Relaxed structures from a DFT study of the CsCl-type IrAl(110) / 7 atomic planes of N-terminated rock-salt TaN(111) / CsCl-type IrAl(110) junction

They can include metastable forms and reference structures, such as a clean host or a free molecule. Learned potentials proposed many of the starting structures, and made any amorphous part.

One of the parted halves (40 Al and 40 Ir atoms), relaxed in r2SCAN with the first 32 atoms held:
80
Lattice="6.064 0 0 0 16.6742 0 0 0 41" pbc="T T F"
Al 1.861 2.052 32.274
Al 4.893 2.052 32.274
Ir 0.345 4.136 32.274
Ir 3.377 4.136 32.274
Al 1.861 6.22 32.274
Al 4.893 6.22 32.274
Ir 0.345 8.304 32.274
Ir 3.377 8.304 32.274
Al 1.861 10.389 32.274
Al 4.893 10.389 32.274
Ir 0.345 12.473 32.274
Ir 3.377 12.473 32.274
Al 1.861 14.557 32.274
Al 4.893 14.557 32.274
Ir 0.345 16.642 32.274
Ir 3.377 16.642 32.274
Ir 0.345 2.052 34.388
Ir 3.377 2.052 34.388
Al 1.861 4.136 34.388
Al 4.893 4.136 34.388
Ir 0.345 6.22 34.388
Ir 3.377 6.22 34.388
Al 1.861 8.304 34.388
Al 4.893 8.304 34.388
Ir 0.345 10.389 34.388
Ir 3.377 10.389 34.388
Al 1.861 12.473 34.388
Al 4.893 12.473 34.388
Ir 0.345 14.557 34.388
Ir 3.377 14.557 34.388
Al 1.861 16.642 34.388
Al 4.893 16.642 34.388
Al 1.861 4.133 25.788
Al 4.893 4.136 25.788
Al 1.861 8.304 25.788
Al 4.893 8.301 25.788
Al 1.861 12.47 25.788
Al 4.893 12.473 25.788
Al 1.861 16.641 25.788
Al 4.893 16.639 25.788
Ir 0.343 2.05 26.023
Ir 3.378 2.05 26.022
Ir 0.347 6.219 26.023
Ir 3.375 6.219 26.023
Ir 0.343 10.387 26.022
Ir 3.378 10.387 26.023
Ir 0.346 14.556 26.023
Ir 3.375 14.556 26.023
Al 1.861 2.051 28.005
Al 4.893 2.051 28.006
Al 1.861 6.219 28.007
Al 4.893 6.219 28.006
Al 1.861 10.388 28.005
Al 4.893 10.388 28.006
Al 1.861 14.556 28.007
Al 4.893 14.556 28.006
Ir 0.345 4.135 28.1
Ir 3.377 4.135 28.1
Ir 0.345 8.303 28.101
Ir 3.377 8.304 28.1
Ir 0.345 12.472 28.1
Ir 3.377 12.472 28.1
Ir 0.345 16.641 28.1
Ir 3.377 16.641 28.1
Ir 0.345 2.051 30.171
Ir 3.377 2.051 30.171
Al 1.861 4.136 30.16
Al 4.893 4.136 30.16
Ir 0.345 6.22 30.172
Ir 3.377 6.22 30.172
Al 1.861 8.304 30.16
Al 4.893 8.304 30.16
Ir 0.345 10.389 30.171
Ir 3.377 10.389 30.171
Al 1.861 12.473 30.16
Al 4.893 12.473 30.16
Ir 0.345 14.557 30.172
Ir 3.377 14.557 30.172
Al 1.861 16.641 30.16
Al 4.893 16.641 30.16
